Relaxed surfaces of Ti9Si12SSe2 (F222)

Miller indices refer to the conventional cell with roughly a = 5.0 Å, b = 14.9 Å, c = 38.7 Å. A slab's termination, or an adsorbate's site, needn't be the most stable one. Unless it was free, the lattice is the bulk crystal's, which may come from another functional.

A (111) slab (6 S, 12 Se, 72 Si and 54 Ti atoms), relaxed in r2SCAN with the first 60 atoms held:
144
Lattice="7.8687 0 0 0.7873 19.4883 0 0 0 28.8701" pbc="T T F"
Si 1.575 1.648 11.635
Ti 3.103 7.921 11.592
Si 0.787 16.386 11.848
Ti 5.509 3.844 11.904
Se 3.139 10.747 11.95
Si 4.722 17.935 12.037
Si 1.569 5.83 12.145
Ti 3.934 1.002 12.349
Si 7.087 13.672 12.31
Se 5.517 8.742 12.505
Si 7.869 3.102 12.606
Ti 3.147 15.644 12.551
Si 3.934 5.727 12.926
Ti 5.553 11.568 12.86
Ti 7.082 18.392 12.885
Si 1.57 13.564 13.087
Si 6.294 1.457 13.199
Ti 7.869 7.759 13.174
Si 5.508 16.192 13.41
Ti 2.36 3.654 13.465
S 7.869 10.599 13.521
Si 1.574 17.745 13.601
Si 6.3 5.639 13.709
Ti 0.787 0.811 13.911
Si 3.934 13.475 13.872
Se 2.352 8.552 14.06
Ti 7.869 15.46 14.114
Si 4.721 2.915 14.169
Ti 2.316 11.38 14.395
Ti 3.934 18.2 14.449
Si 0.783 5.531 14.485
Ti 4.765 7.536 14.748
Si 6.299 13.372 14.655
Si 3.147 1.267 14.76
Ti 7.081 3.457 15.028
Si 2.361 16.001 14.973
Se 4.73 10.365 15.081
Si 6.295 17.555 15.161
Si 3.147 5.454 15.271
Si 0.782 13.29 15.435
Ti 5.507 0.62 15.475
S 7.081 8.317 15.621
Si 1.574 2.724 15.731
Ti 4.722 15.263 15.676
Ti 7.081 11.157 15.967
Ti 0.787 18.01 16.012
Si 5.511 5.34 16.053
Si 3.147 13.176 16.214
Si 7.869 1.076 16.322
Ti 1.529 7.349 16.28
Si 7.081 15.814 16.536
Ti 3.934 3.272 16.591
Se 1.564 10.174 16.638
Si 3.147 17.363 16.725
Si 7.863 5.257 16.833
Ti 2.36 0.43 17.037
Si 5.512 13.1 16.997
Se 3.943 8.169 17.192
Ti 1.573 15.072 17.238
Si 6.294 2.53 17.293
Si 6.168 18.313 7.205
Se 7.183 9.283 7.727
Si 0.783 14.155 7.731
Ti 5.541 1.301 7.832
Si 1.84 3.451 7.763
Ti 4.718 16.276 7.995
Si 0.084 2.049 8.239
Si 5.684 5.866 8.225
Si 3.172 14.151 8.35
Ti 8.53 19.001 8.299
Ti 7.384 11.93 8.452
Si 7.219 16.657 8.464
Si 3.101 18.24 8.7
Ti 3.907 4.177 8.857
Ti 1.405 8.535 8.906
Si 7.884 6.251 9.007
S 1.67 11.147 8.957
Si 5.555 13.958 9.033
Si 6.33 3.502 9.241
Se 3.913 9.032 9.181
Ti 2.368 1.331 9.285
Ti 1.604 16.042 9.451
Si 2.349 6.092 9.723
Ti 5.481 18.783 9.737
Ti 3.875 11.913 9.817
Si 7.899 13.929 9.993
Si 4.735 1.887 10.088
Ti 6.317 8.119 10.083
Ti 0.8 3.992 10.334
Si 3.916 16.62 10.278
Se 6.26 10.889 10.42
Si 4.72 6.045 10.523
Si 7.816 18.051 10.456
Ti 7.113 1.187 10.734
Si 2.394 13.869 10.73
Ti 6.3 15.827 10.948
Si 3.14 3.305 11.071
S 0.739 8.911 11.079
Si 7.086 5.908 11.33
Ti 0.783 11.711 11.339
Ti 2.342 18.58 11.296
Si 4.742 13.758 11.477
Ti 3.954 10.978 17.54
Ti 5.524 17.821 17.605
Si 2.333 5.141 17.659
Si 4.718 0.888 17.824
Ti 6.296 7.199 17.809
Si 7.874 12.997 17.814
S 6.338 10 18.058
Si 3.959 15.657 18.114
Ti 0.755 3.05 18.199
Si 7.889 17.125 18.304
Si 4.686 5.052 18.408
Ti 7.049 0.212 18.602
Si 2.372 12.886 18.619
Se 0.818 8.026 18.722
Si 3.108 2.28 18.817
Ti 6.31 14.948 18.827
Si 7.046 4.971 19.14
Ti 0.767 10.797 19.054
Ti 2.36 17.634 19.101
Ti 3.206 7.008 19.322
Si 4.726 12.788 19.424
Si 1.489 0.71 19.672
Ti 5.453 2.849 19.665
Ti 3.941 0.071 20.012
Se 3.159 9.883 19.96
Si 0.851 15.602 19.968
Si 4.615 17.005 20.046
Si 1.527 4.963 20.111
Si 7.061 12.664 20.113
S 5.4 7.76 20.192
Ti 5.667 10.378 20.227
Ti 3.275 14.727 20.326
Ti 7.018 17.518 20.623
Ti 7.552 6.973 20.68
Si 7.731 2.407 20.825
Si 3.944 4.787 20.766
Si 1.364 13.153 20.871
Si 6.153 0.637 21.063
Ti 2.373 2.742 21.102
Si 6.339 4.715 21.425
Se 7.76 9.635 21.408
Si 5.628 15.433 21.392

A (010) slab (4 S, 8 Se, 48 Si and 36 Ti atoms), relaxed in r2SCAN with the first 32 atoms held:
96
Lattice="4.9778 0 0 2.4889 19.3448 0 0 0 28.3857" pbc="T T F"
Ti 3.734 1.009 12.327
Si 1.245 1.564 12.327
Si 1.243 5.777 12.322
Si 3.735 5.764 12.322
Si 3.732 13.581 12.322
Si 6.223 13.568 12.322
Si 6.221 17.781 12.327
Ti 3.733 18.336 12.327
Ti 2.49 7.786 13.524
Ti 4.977 11.559 13.524
Si 2.489 3.129 13.571
Ti 4.978 3.777 13.57
Se 4.978 8.711 13.561
Se 2.489 10.634 13.561
Ti 2.489 15.568 13.57
Si 4.978 16.216 13.571
Ti 1.244 1.009 14.815
Si 3.733 1.565 14.815
Si 1.244 5.77 14.815
Si 3.733 5.782 14.815
Si 3.733 13.562 14.815
Si 6.222 13.575 14.815
Si 3.733 17.78 14.815
Ti 6.222 18.336 14.815
Si 4.978 3.129 16.059
Ti 2.489 3.777 16.059
Ti 4.977 7.786 16.106
Se 2.489 8.711 16.068
Se 4.978 10.634 16.068
Ti 2.49 11.559 16.106
Ti 4.978 15.568 16.059
Si 2.489 16.216 16.059
Si 1.186 1.596 7.224
Si 6.281 17.748 7.224
Si 1.265 5.718 7.439
Si 3.741 5.68 7.419
Si 6.202 13.626 7.439
Si 3.726 13.665 7.419
Ti 3.733 0.932 7.486
Ti 3.734 18.413 7.486
Si 2.535 3.293 8.225
Si 4.932 16.052 8.225
Se 4.973 8.712 8.48
Se 2.493 10.633 8.48
Ti 5.008 3.688 8.619
Ti 2.458 15.657 8.619
Ti 2.486 7.793 8.785
Ti 4.981 11.552 8.785
Ti 1.179 0.969 9.839
Si 3.646 1.643 9.844
Si 3.736 5.766 9.841
Si 3.731 13.578 9.841
Si 3.821 17.702 9.844
Ti 6.287 18.376 9.839
Si 1.242 5.76 9.858
Si 6.224 13.585 9.858
Ti 4.975 7.854 11.05
Ti 2.492 11.491 11.05
Si 4.976 3.119 11.086
Ti 2.479 3.767 11.06
S 2.49 8.688 11.088
S 4.977 10.657 11.088
Ti 4.987 15.577 11.06
Si 2.49 16.225 11.086
Ti 3.749 1.001 17.35
Si 1.253 1.563 17.296
Si 6.214 17.781 17.296
Ti 3.718 18.343 17.35
Si 1.253 5.772 17.358
Si 3.741 5.754 17.357
Si 3.726 13.59 17.357
Si 6.214 13.573 17.358
Si 2.536 3.066 18.545
Ti 4.999 3.741 18.545
Ti 2.493 7.83 18.513
S 4.979 8.715 18.451
S 2.488 10.63 18.451
Ti 4.974 11.515 18.513
Ti 2.467 15.603 18.545
Si 4.931 16.279 18.545
Ti 1.251 1.05 19.758
Ti 6.216 18.295 19.758
Si 1.253 5.784 19.89
Si 3.748 5.792 19.884
Si 3.719 13.553 19.884
Si 6.214 13.56 19.89
Si 3.735 1.52 20.071
Si 3.731 17.824 20.071
Ti 4.983 7.982 20.618
Ti 2.484 11.363 20.618
Ti 2.538 3.745 20.908
Ti 4.929 15.6 20.908
Si 5.052 3.139 21.168
Se 2.491 8.63 21.178
Se 4.975 10.715 21.178
Si 2.414 16.205 21.168

A (021) slab (6 S, 12 Se, 72 Si and 54 Ti atoms), relaxed in r2SCAN with the first 60 atoms held:
144
Lattice="4.9778 0 0 2.4889 39.4031 0 0 0 27.5383" pbc="T T F"
Se 2.489 6.669 11.517
Si 6.222 38.818 11.64
Ti 4.977 5.768 11.73
Ti 3.733 38.273 11.746
Si 1.243 11.673 11.814
Si 3.735 11.686 11.812
Si 3.735 23.474 12.062
Si 6.221 23.487 12.059
Ti 4.977 29.392 12.144
Ti 6.222 36.291 12.128
Si 3.733 35.745 12.233
Ti 2.489 1.823 12.443
Se 2.489 28.491 12.356
Si 4.978 14.512 12.529
Si 4.978 1.187 12.565
Ti 2.489 13.878 12.651
Se 4.978 26.603 12.72
Si 1.245 19.352 12.863
Ti 2.49 25.688 12.859
Ti 3.734 18.806 12.968
Si 3.733 31.604 13.032
Si 6.222 31.617 13.03
Si 1.245 4.023 13.29
Si 3.732 4.01 13.292
Ti 1.244 16.826 13.35
Ti 4.978 9.905 13.418
Si 3.732 16.281 13.455
S 2.489 9.07 13.579
Ti 4.978 21.76 13.664
Si 2.489 21.124 13.788
Si 2.489 34.445 13.751
Ti 4.978 33.809 13.874
S 4.978 7.096 13.96
Ti 2.489 6.261 14.121
Si 3.732 39.289 14.083
Si 3.734 12.143 14.248
Si 1.243 12.156 14.246
Ti 6.222 38.744 14.188
Si 3.733 23.965 14.506
Si 6.222 23.953 14.508
Ti 3.734 36.763 14.57
Ti 2.49 29.882 14.68
Si 6.223 36.218 14.676
Se 4.978 28.966 14.818
Ti 4.978 2.288 14.887
Si 2.489 1.654 15.01
Si 2.489 14.98 14.973
Ti 4.978 14.343 15.095
Se 2.489 27.078 15.182
Si 3.733 19.824 15.305
Ti 1.244 19.278 15.41
Ti 4.977 26.177 15.394
Si 3.735 32.095 15.476
Si 6.221 32.082 15.479
Si 1.246 4.48 15.727
Si 3.732 4.493 15.724
Ti 2.488 10.398 15.809
Ti 3.733 17.296 15.793
Si 1.244 16.751 15.898
Se 4.977 9.497 16.021
Se 2.498 27.642 7.357
Se 4.986 25.557 7.728
Si 6.116 18.398 7.84
Ti 4.987 28.38 7.766
Si 3.748 30.676 8.096
Si 6.252 30.684 8.11
Ti 3.703 17.785 8.236
Si 3.775 15.262 8.442
Ti 2.499 25.04 8.394
Ti 1.228 15.961 8.576
Si 2.513 20.144 8.67
Si 2.559 33.454 8.683
Ti 4.995 20.704 8.883
Ti 5.022 32.884 9.047
Si 3.671 38.337 9.066
Si 1.232 11.322 9.422
Si 3.717 11.268 9.443
Ti 6.218 37.785 9.414
Si 3.738 22.995 9.504
Si 6.224 23.002 9.548
Si 6.228 35.235 9.508
Ti 3.734 35.82 9.717
Si 2.436 13.817 9.77
Ti 2.501 28.895 9.817
Si 2.522 0.709 9.895
S 4.984 28.028 10.037
Ti 5.004 1.22 10.106
Ti 4.939 13.485 10.205
Si 3.683 18.93 10.443
S 2.494 26.156 10.389
Ti 1.203 18.312 10.515
Ti 4.979 25.27 10.49
Si 6.233 31.144 10.54
Si 3.745 31.155 10.538
Si 1.255 3.545 10.819
Si 3.751 3.532 10.768
Ti 3.773 16.373 10.89
Se 4.982 8.53 11.019
Si 1.317 15.734 11.029
Ti 2.49 9.482 11.157
Ti 2.488 21.267 11.209
Si 5.016 34.045 11.273
Si 4.977 20.678 11.363
Ti 2.503 33.361 11.399
Ti 2.502 22.21 16.14
Si 4.927 34.973 16.166
Ti 5.032 6.749 16.3
Si 5.015 21.519 16.271
Ti 2.467 34.311 16.298
Se 2.564 7.616 16.528
Ti 3.649 39.246 16.588
Si 3.74 12.624 16.724
Si 3.626 0.366 16.765
Si 1.256 12.633 16.778
Si 3.745 24.413 17.002
Si 6.231 24.422 16.997
Ti 4.972 30.281 17.038
Ti 6.2 37.188 16.984
S 2.486 29.405 17.147
Ti 2.413 2.766 17.257
Ti 2.515 14.941 17.433
Si 3.712 36.77 17.366
S 4.979 27.539 17.5
Si 4.978 2.034 17.639
Si 5.013 15.459 17.635
Ti 2.496 26.673 17.722
Ti 3.732 19.747 17.822
Si 1.274 5.166 18.041
Si 6.226 20.329 18.036
Si 3.715 32.542 17.979
Si 6.212 32.549 17.971
Ti 1.24 17.788 18.124
Si 4.079 4.287 18.228
Si 3.67 17.229 18.466
Ti 5.019 22.687 18.494
Ti 4.916 34.744 18.614
Si 2.401 35.395 18.758
Si 2.556 22.117 18.853
Ti 2.484 30.533 19.138
Si 3.746 24.894 19.446
Si 6.249 24.887 19.427
Ti 4.982 27.192 19.771
Se 4.974 30.01 19.804
Se 2.49 27.928 20.18

A (021) slab (6 S, 12 Se, 72 Si and 54 Ti atoms), relaxed in r2SCAN with the first 62 atoms held:
144
Lattice="4.9778 0 0 2.4889 39.4031 0 0 0 27.7117" pbc="T T F"
Se 2.489 6.669 11.517
Si 6.222 38.818 11.64
Ti 4.977 5.768 11.73
Ti 3.733 38.273 11.746
Si 1.243 11.673 11.814
Si 3.735 11.686 11.812
Si 3.735 23.474 12.062
Si 6.221 23.487 12.059
Ti 4.977 29.392 12.144
Ti 6.222 36.291 12.128
Si 3.733 35.745 12.233
Ti 2.489 1.823 12.443
Se 2.489 28.491 12.356
Si 4.978 14.512 12.529
Si 4.978 1.187 12.565
Ti 2.489 13.878 12.651
Se 4.978 26.603 12.72
Si 1.245 19.352 12.863
Ti 2.49 25.688 12.859
Ti 3.734 18.806 12.968
Si 3.733 31.604 13.032
Si 6.222 31.617 13.03
Si 1.245 4.023 13.29
Si 3.732 4.01 13.292
Ti 1.244 16.826 13.35
Ti 4.978 9.905 13.418
Si 3.732 16.281 13.455
S 2.489 9.07 13.579
Ti 4.978 21.76 13.664
Si 2.489 21.124 13.788
Si 2.489 34.445 13.751
Ti 4.978 33.809 13.874
S 4.978 7.096 13.96
Ti 2.489 6.261 14.121
Si 3.732 39.289 14.083
Si 3.734 12.143 14.248
Si 1.243 12.156 14.246
Ti 6.222 38.744 14.188
Si 3.733 23.965 14.506
Si 6.222 23.953 14.508
Ti 3.734 36.763 14.57
Ti 2.49 29.882 14.68
Si 6.223 36.218 14.676
Se 4.978 28.966 14.818
Ti 4.978 2.288 14.887
Si 2.489 1.654 15.01
Si 2.489 14.98 14.973
Ti 4.978 14.343 15.095
Se 2.489 27.078 15.182
Si 3.733 19.824 15.305
Ti 1.244 19.278 15.41
Ti 4.977 26.177 15.394
Si 3.735 32.095 15.476
Si 6.221 32.082 15.479
Si 1.246 4.48 15.727
Si 3.732 4.493 15.724
Ti 2.488 10.398 15.809
Ti 3.733 17.296 15.793
Si 1.244 16.751 15.898
Se 4.977 9.497 16.021
Ti 2.489 22.232 16.108
Si 4.978 34.921 16.194
Se 2.49 27.644 7.361
Se 4.976 25.559 7.732
Ti 4.98 28.381 7.765
Si 3.745 30.675 8.084
Si 6.247 30.686 8.11
Ti 2.487 25.038 8.4
Si 2.558 33.454 8.684
Si 2.416 20.174 8.779
Ti 4.929 20.823 8.924
Ti 5.022 32.883 9.044
Si 3.669 38.337 9.072
Ti 6.216 37.78 9.415
Si 6.227 35.238 9.506
Si 3.72 23.027 9.558
Si 6.217 23.02 9.567
Ti 3.733 35.819 9.718
Ti 2.496 28.9 9.818
Si 2.523 0.704 9.904
Si 2.552 14.019 9.958
S 4.98 28.032 10.036
Ti 5.003 1.226 10.105
Si 3.73 18.794 10.171
Ti 5.013 13.447 10.331
S 2.487 26.164 10.391
Ti 1.24 18.383 10.55
Ti 4.976 25.288 10.499
Si 6.232 31.147 10.542
Si 3.746 31.158 10.534
Si 1.252 3.542 10.815
Si 3.747 3.534 10.762
Si 1.232 15.793 10.764
Se 4.979 8.635 10.926
Ti 3.725 16.32 10.948
Ti 2.473 21.259 11.241
Ti 2.489 9.395 11.343
Si 5.015 34.048 11.271
Si 4.933 20.6 11.371
Ti 2.502 33.359 11.405
Si 5.007 21.532 16.259
Ti 2.482 34.299 16.34
Ti 4.979 6.681 16.386
Si 3.82 0.434 16.505
Se 2.491 7.639 16.513
Ti 3.798 39.178 16.64
Si 3.741 12.617 16.725
Si 1.267 12.631 16.774
Si 3.74 24.424 16.994
Si 6.226 24.435 16.992
Ti 6.161 37.271 17.008
Ti 4.976 30.292 17.111
Si 3.651 36.614 17.13
S 2.49 29.469 17.242
Ti 2.459 2.665 17.339
Ti 2.517 14.942 17.436
S 4.98 27.55 17.497
Si 5.011 15.464 17.637
Ti 2.496 26.695 17.721
Si 4.935 2.343 17.784
Ti 3.73 19.76 17.818
Si 3.734 32.565 17.911
Si 6.222 32.569 17.893
Si 6.222 20.342 18.025
Si 3.72 4.842 18.115
Si 1.233 4.883 18.1
Ti 1.239 17.793 18.121
Si 3.67 17.239 18.471
Ti 5.017 22.691 18.485
Ti 5.007 34.833 18.723
Si 2.555 22.125 18.839
Ti 3.737 0.178 18.957
Si 2.533 35.296 19.03
Si 1.304 0.875 19.097
Ti 2.485 30.777 19.338
Ti 3.732 37.749 19.317
Si 3.739 24.895 19.432
Si 6.248 24.888 19.418
Si 6.165 37.148 19.699
Ti 4.98 27.194 19.774
Se 4.974 29.945 19.801
Se 2.49 27.931 20.176
Si 3.74 33.106 20.277
Si 6.243 33.07 20.263

A (021) slab (10 S, 20 Se, 120 Si and 90 Ti atoms), relaxed in r2SCAN with the first 62 atoms held:
240
Lattice="4.9778 0 0 2.4889 39.4031 0 0 0 35.0413" pbc="T T F"
Se 2.489 27.078 15.182
Si 3.733 19.824 15.305
Ti 1.244 19.278 15.41
Ti 4.977 26.177 15.394
Si 3.735 32.095 15.476
Si 6.221 32.082 15.479
Si 1.246 4.48 15.727
Si 3.732 4.493 15.724
Ti 2.488 10.398 15.809
Ti 3.733 17.296 15.793
Si 1.244 16.751 15.898
Se 4.977 9.497 16.021
Ti 2.489 22.232 16.108
Si 4.978 21.595 16.23
Si 4.978 34.921 16.194
Ti 2.489 34.287 16.316
Se 2.489 7.609 16.385
Si 3.734 0.357 16.527
Ti 4.979 6.693 16.523
Ti 3.734 39.215 16.633
Si 1.244 12.61 16.697
Si 3.733 12.622 16.695
Si 3.732 24.419 16.957
Si 6.223 24.432 16.955
Ti 6.222 37.234 17.015
Ti 4.978 30.314 17.082
Si 3.732 36.689 17.12
S 2.489 29.479 17.243
Ti 2.489 2.766 17.329
Si 4.978 15.451 17.416
Si 4.978 2.129 17.452
Ti 2.489 14.815 17.539
S 4.978 27.505 17.624
Si 6.221 20.294 17.748
Ti 2.489 26.67 17.785
Ti 3.733 19.749 17.853
Si 3.734 32.552 17.913
Si 6.221 32.564 17.911
Si 1.244 4.971 18.171
Si 3.733 4.958 18.173
Ti 1.245 17.768 18.235
Ti 4.979 10.887 18.344
Si 3.734 17.223 18.34
Se 2.489 9.972 18.483
Ti 4.978 22.697 18.552
Si 2.489 35.388 18.638
Si 2.489 22.063 18.674
Se 4.977 8.084 18.847
Ti 4.978 34.752 18.76
Si 1.244 0.829 18.97
Ti 3.733 0.284 19.075
Ti 2.488 7.182 19.059
Si 1.246 13.1 19.141
Si 3.732 13.088 19.144
Si 3.732 24.901 19.389
Si 6.224 24.889 19.392
Ti 2.488 30.807 19.473
Ti 3.733 37.705 19.457
Si 6.222 37.159 19.563
Se 4.977 29.905 19.686
Ti 4.978 3.237 19.773
Si 2.489 15.926 19.858
Se 2.488 27.647 7.41
Se 4.97 25.587 7.768
Ti 4.98 28.376 7.825
Si 3.745 30.663 8.105
Si 6.253 30.675 8.138
Ti 2.48 25.073 8.438
Si 2.555 33.467 8.684
Si 2.41 20.177 8.774
Ti 4.925 20.832 8.917
Ti 5.021 32.884 9.053
Si 3.653 38.367 9.062
Ti 6.206 37.811 9.445
Si 3.714 23.039 9.541
Si 6.21 23.032 9.541
Si 6.217 35.26 9.479
Ti 3.724 35.848 9.713
Si 2.5 0.749 9.894
Ti 2.498 28.9 9.876
Si 2.564 14.004 9.962
Ti 4.983 1.24 10.114
Si 3.73 18.79 10.148
S 4.981 28.042 10.104
Ti 5.027 13.458 10.333
S 2.485 26.18 10.445
Ti 1.237 18.388 10.548
Ti 4.969 25.304 10.534
Si 3.748 31.159 10.547
Si 6.233 31.149 10.557
Si 3.727 3.521 10.742
Si 1.247 15.803 10.73
Si 1.249 3.522 10.787
Ti 3.74 16.325 10.949
Se 4.984 8.607 11.001
Ti 2.464 21.268 11.234
Si 5.017 34.072 11.257
Se 2.491 6.646 11.387
Ti 2.497 9.356 11.423
Si 4.927 20.592 11.36
Ti 2.504 33.371 11.396
Si 1.26 11.644 11.728
Si 3.745 11.65 11.72
Ti 3.698 38.286 11.717
Si 6.17 38.895 11.669
Ti 4.976 5.838 11.856
Si 3.722 23.462 12.027
Si 6.209 23.478 12.021
Ti 6.223 36.315 12.08
Ti 4.982 29.415 12.23
Si 3.73 35.763 12.232
Se 2.489 28.514 12.43
Ti 2.478 1.772 12.472
Si 5.026 14.574 12.522
Si 4.97 1.249 12.59
Ti 2.513 13.908 12.652
Se 4.974 26.612 12.79
Ti 3.715 18.792 12.925
Si 1.235 19.353 12.869
Ti 2.484 25.692 12.928
Si 3.74 31.632 13.013
Si 6.233 31.647 13.016
Si 1.251 4.008 13.234
Si 3.731 3.997 13.23
Ti 1.261 16.827 13.305
Ti 4.985 9.882 13.455
Si 3.741 16.284 13.462
S 2.494 9.032 13.695
Ti 4.973 21.752 13.668
Si 2.493 34.436 13.739
Si 2.482 21.13 13.784
Ti 4.979 33.831 13.868
S 4.982 7.103 13.964
Ti 2.488 6.275 14.09
Si 3.712 39.286 14.079
Si 3.743 12.136 14.201
Si 1.253 12.153 14.199
Ti 6.209 38.736 14.204
Si 3.729 23.95 14.493
Si 6.217 23.941 14.496
Ti 3.734 36.767 14.576
Ti 2.494 29.896 14.698
Si 6.223 36.214 14.656
Ti 4.973 2.287 14.904
Se 4.979 28.976 14.854
Si 2.48 1.652 15.015
Si 2.493 14.97 14.974
Ti 4.981 14.351 15.094
Si 2.489 2.604 19.9
Ti 4.977 15.292 19.964
Se 2.491 28.017 20.022
Si 3.735 20.772 20.213
Ti 4.984 27.095 20.175
Ti 6.223 20.218 20.294
Si 3.731 33.037 20.355
Si 6.218 33.025 20.36
Si 1.244 5.425 20.619
Si 3.733 5.432 20.617
Ti 3.722 18.247 20.665
Ti 2.488 11.29 20.786
Si 1.226 17.694 20.79
S 4.981 10.463 20.895
Ti 2.49 23.159 21.001
Si 4.982 22.551 21.133
Si 4.973 35.864 21.086
Ti 2.484 35.232 21.196
S 2.491 8.527 21.276
Si 3.737 1.292 21.415
Ti 1.243 0.756 21.515
Ti 4.981 7.715 21.47
Si 1.254 13.564 21.634
Si 3.733 13.576 21.636
Si 3.745 25.346 21.855
Si 6.23 25.361 21.858
Ti 6.22 38.179 21.896
Ti 4.973 31.296 21.976
Si 3.726 37.645 22.004
Se 2.488 30.389 22.104
Ti 2.498 3.702 22.239
Si 4.978 3.059 22.337
Si 4.973 16.329 22.28
Ti 2.479 15.805 22.398
Se 4.981 28.498 22.461
Si 6.22 21.223 22.637
Ti 2.494 27.583 22.647
Ti 3.735 20.672 22.79
Si 3.729 33.51 22.794
Si 6.22 33.517 22.793
Si 3.737 5.884 23.042
Ti 4.977 11.728 23
Si 1.243 5.894 23.056
Si 3.682 18.088 23.199
Ti 1.21 18.697 23.152
Se 2.489 10.911 23.473
Ti 4.994 23.62 23.473
Si 2.485 36.346 23.515
Si 2.529 22.917 23.612
Ti 2.494 8.085 23.708
Ti 4.966 35.714 23.663
Si 1.332 1.846 23.836
Se 4.983 9.04 23.836
Ti 3.797 1.191 23.968
Si 1.25 14.053 24.085
Si 3.731 14.055 24.129
Si 3.744 25.849 24.313
Si 6.239 25.84 24.322
Ti 3.666 38.687 24.336
Ti 2.484 31.708 24.41
S 4.978 30.883 24.534
Si 6.132 38.031 24.454
Ti 4.949 4.085 24.653
Ti 4.985 16.339 24.754
S 2.495 28.963 24.773
Si 2.502 16.831 24.976
Ti 4.988 28.112 25.006
Si 2.444 3.768 25.112
Ti 6.214 21.141 25.157
Si 3.728 33.984 25.21
Si 6.219 33.981 25.233
Si 1.235 6.272 25.447
Si 3.716 6.298 25.423
Ti 3.718 19.176 25.422
Si 3.729 21.729 25.389
Si 6.144 18.618 25.805
Ti 2.534 24.109 25.816
Ti 2.515 36.249 26.047
Si 5.045 23.523 26.187
Ti 1.247 1.598 26.286
Si 5.02 36.721 26.348
Si 3.794 2.298 26.419
Ti 4.969 32.181 26.639
Ti 6.216 39.169 26.637
Si 3.767 26.316 26.73
Si 6.233 26.326 26.763
Si 3.669 38.568 27.021
Ti 2.493 28.619 27.054
Se 2.481 31.352 27.1
Se 4.979 29.359 27.457
Si 3.748 34.474 27.578
Si 6.227 34.512 27.596
